Relaxed point defects in Ti8C2N (C2/m)

Each is one defect in a periodic cell, named by the atoms that it adds and removes. Nearby atoms may have rearranged, and its site needn't be the most stable one. Unless it was free, the lattice is the bulk crystal's, which may come from another functional.

Sn in place of one Ti atom (C12N6SnTi47), relaxed in r2SCAN:
66
Lattice="9.5002 0 0.0091 -4.6342 -3.5409 -9.074 0.1159 7.0819 -9.0695" pbc="T T T"
Ti -0.777 3.498 -17.014
C 1.299 3.555 -17.006
Ti 3.324 3.583 -16.965
Ti -2.929 3.395 -14.77
C -0.889 3.544 -14.77
Ti -0.758 1.461 -14.711
Ti 3.89 2.069 -14.682
Ti 1.225 3.568 -14.732
N 0.176 0.006 -13.597
N 4.919 3.534 -13.596
C -3.517 -0.004 -12.451
Ti 3.884 -0.042 -12.45
Ti 1.206 1.466 -12.525
Ti 5.858 2.071 -12.489
Ti -0.88 3.489 -12.501
C 1.227 3.54 -12.472
Ti 5.946 5.012 -12.534
Ti 1.126 5.616 -12.514
Ti -1.483 0.061 -12.416
Ti 3.263 3.608 -12.422
Ti 6.511 3.451 -10.253
Ti 3.951 -2.108 -10.154
Ti 1.812 -0.087 -10.243
C 3.852 -0.02 -10.173
Ti 5.934 0.023 -10.208
Ti -0.806 1.441 -10.183
C -0.949 3.489 -10.226
Ti 1.152 3.547 -10.221
Ti 3.887 5.019 -10.171
Ti 8.496 5.548 -10.24
Ti -0.873 -1.452 -10.121
Ti 3.839 2.078 -10.136
N -0.007 6.854 -9.186
N 0.158 0.012 -9.061
N 4.84 3.575 -9.084
Ti 1.095 -1.447 -7.961
Ti 1.174 1.478 -7.993
Ti 5.788 2.171 -7.952
Ti 5.892 5.025 -8
Ti 1.016 5.598 -7.984
Ti 3.836 -0.001 -7.927
Ti -1.484 0.211 -7.87
C 5.979 0.191 -7.885
Ti -0.945 3.473 -7.935
C 1.157 3.547 -7.937
Ti 3.194 3.648 -7.879
Sn -3.429 -1.988 -7.844
Ti 1.738 -0.07 -5.714
C 3.781 -0.007 -5.691
Ti 6.471 3.478 -5.707
C 8.508 3.538 -5.656
Ti 1.107 3.583 -5.651
Ti 3.869 -2.096 -5.646
Ti -0.949 -1.459 -5.613
Ti 5.869 0.086 -5.612
Ti -0.861 1.469 -5.612
Ti 3.784 2.081 -5.59
N 0.072 -0.006 -4.535
Ti 3.751 -0.017 -3.395
C 5.854 0.01 -3.381
Ti 7.896 0.097 -3.354
Ti 1.081 1.457 -3.432
Ti 5.748 2.092 -3.416
Ti 1.614 -0.067 -1.172
C 3.667 0.019 -1.123
Ti 5.778 0.038 -1.14

Sn in place of one C atom (C11N6SnTi48, net moment 0.8 μB), relaxed in r2SCAN:
66
Lattice="9.5002 0 0.0091 -4.6342 -3.5409 -9.074 0.1159 7.0819 -9.0695" pbc="T T T"
N 4.912 3.538 -18.116
Ti -0.866 3.517 -17.152
Ti 3.255 3.565 -16.883
C 1.18 3.444 -16.84
Ti 0.886 1.65 -15.22
Ti 6.289 4.029 -14.862
Sn -1.664 1.957 -14.707
Ti 3.811 2.048 -14.661
Ti 1.248 3.94 -14.602
N 4.819 3.603 -13.61
Ti 5.85 2.122 -12.6
C -3.48 0.042 -12.47
Ti -1.404 0.147 -12.476
Ti 1.242 1.497 -12.532
Ti 5.862 5.048 -12.455
Ti 3.915 -0.034 -12.438
C 1.164 3.575 -12.398
Ti 3.208 3.595 -12.395
Ti 1.1 5.659 -12.446
Ti -0.909 3.558 -12.303
Ti 6.481 3.346 -10.337
Ti -0.897 -1.437 -10.159
Ti 1.768 -0.038 -10.222
C 3.803 -0.004 -10.209
Ti 5.912 0.048 -10.21
Ti -0.824 1.446 -10.167
Ti 3.811 2.072 -10.156
C -0.966 3.529 -10.17
Ti 1.156 3.582 -10.153
Ti 3.848 5.018 -10.188
Ti 3.852 -2.073 -10.123
Ti 8.558 5.617 -10.108
N 4.829 3.516 -9.145
N 0.105 -0.003 -9.035
Ti 6.063 4.959 -8.394
Ti 5.8 -2.034 -8.046
Ti 1.138 1.494 -7.992
Ti 5.825 2.071 -8.029
Ti 1.029 -1.489 -7.939
Ti 3.802 0.033 -7.939
C 5.886 0.026 -7.939
Ti -0.899 3.511 -7.924
C 1.216 3.584 -7.893
Ti 3.284 3.679 -7.851
Ti 1.035 5.67 -7.944
Ti -1.568 0.009 -7.85
Ti 1.708 0.029 -5.698
C 3.737 0.098 -5.666
Ti 6.593 3.084 -5.703
Ti 3.716 -1.981 -5.555
Ti -0.927 -1.383 -5.559
Ti 5.837 0.004 -5.642
Ti -0.821 1.43 -5.636
Ti 3.862 2.179 -5.588
Ti 1.082 3.425 -5.643
C 8.556 3.511 -5.639
N 4.999 3.548 -4.555
N 0.064 0.019 -4.476
C 5.839 0.013 -3.359
Ti 3.733 0.062 -3.373
Ti 1.075 1.505 -3.433
Ti 7.876 0.074 -3.335
Ti 5.769 2.075 -3.345
Ti 1.612 -0.016 -1.166
C 3.655 0.024 -1.162
Ti 5.78 0.062 -1.122

Sn in place of one N atom (C12N5SnTi48, net moment 0.3 μB), relaxed in r2SCAN:
66
Lattice="9.5002 0 0.0091 -4.6342 -3.5409 -9.074 0.1159 7.0819 -9.0695" pbc="T T T"
Ti -0.749 3.44 -16.952
C 1.332 3.539 -16.959
Ti 3.347 3.708 -17.001
Ti -2.913 3.337 -14.783
Ti -0.745 1.439 -14.701
Ti 3.884 2.083 -14.705
C -0.879 3.52 -14.739
Ti 1.229 3.592 -14.716
N 4.908 3.544 -13.616
Ti 1.165 1.49 -12.582
Ti 6.044 4.995 -12.6
Ti 3.838 0.025 -12.484
Ti 5.815 2.104 -12.472
Ti -0.883 3.457 -12.489
C 1.214 3.564 -12.452
Ti 1.09 5.611 -12.474
C -3.565 0.031 -12.435
Ti -1.513 0.128 -12.4
Ti 3.261 3.651 -12.41
Ti 1.631 0.279 -10.258
Ti 4.439 4.948 -10.324
Ti 3.108 -1.708 -10.16
Ti 5.813 0.054 -10.167
C 3.732 0.178 -10.189
Ti 6.57 3.324 -10.225
Ti 1.103 3.397 -10.183
C -0.936 3.456 -10.204
Ti -0.997 -1.546 -10.11
Ti -0.902 1.394 -10.127
Ti 3.864 2.179 -10.109
Ti 8.462 5.47 -10.128
Ti 2.309 5.895 -10.096
N 0.04 -0.033 -9.033
N 4.945 3.534 -8.995
Ti 1.051 -1.448 -7.99
Ti 3.785 0.002 -7.883
C 5.878 0.031 -7.901
Ti 1.095 1.485 -7.925
Ti 5.785 2.095 -7.888
Ti -0.952 3.456 -7.894
C 1.158 3.563 -7.894
Ti 3.201 3.768 -7.934
Ti 6 5.003 -7.941
Ti 0.955 5.613 -7.909
Ti -3.427 -1.96 -7.769
Ti -1.569 0.126 -7.832
Ti 3.908 -2.092 -5.686
Ti 1.701 -0.152 -5.698
C 3.733 -0.013 -5.658
Ti 6.458 3.419 -5.67
Ti -0.982 -1.476 -5.561
Ti 5.849 0.075 -5.632
Ti -0.879 1.474 -5.597
Ti 3.74 2.068 -5.586
C 8.484 3.55 -5.649
Ti 1.093 3.606 -5.648
N 0.056 0.03 -4.487
N 4.781 3.51 -4.51
Ti 1.182 1.535 -3.567
Ti 3.782 -0.088 -3.42
C 5.879 0 -3.391
Ti 5.728 2.083 -3.372
Ti 7.902 0.127 -3.294
C 3.823 -0.046 -1.119
Ti 5.836 -0.032 -1.109
Sn 0.503 0.678 -1.116
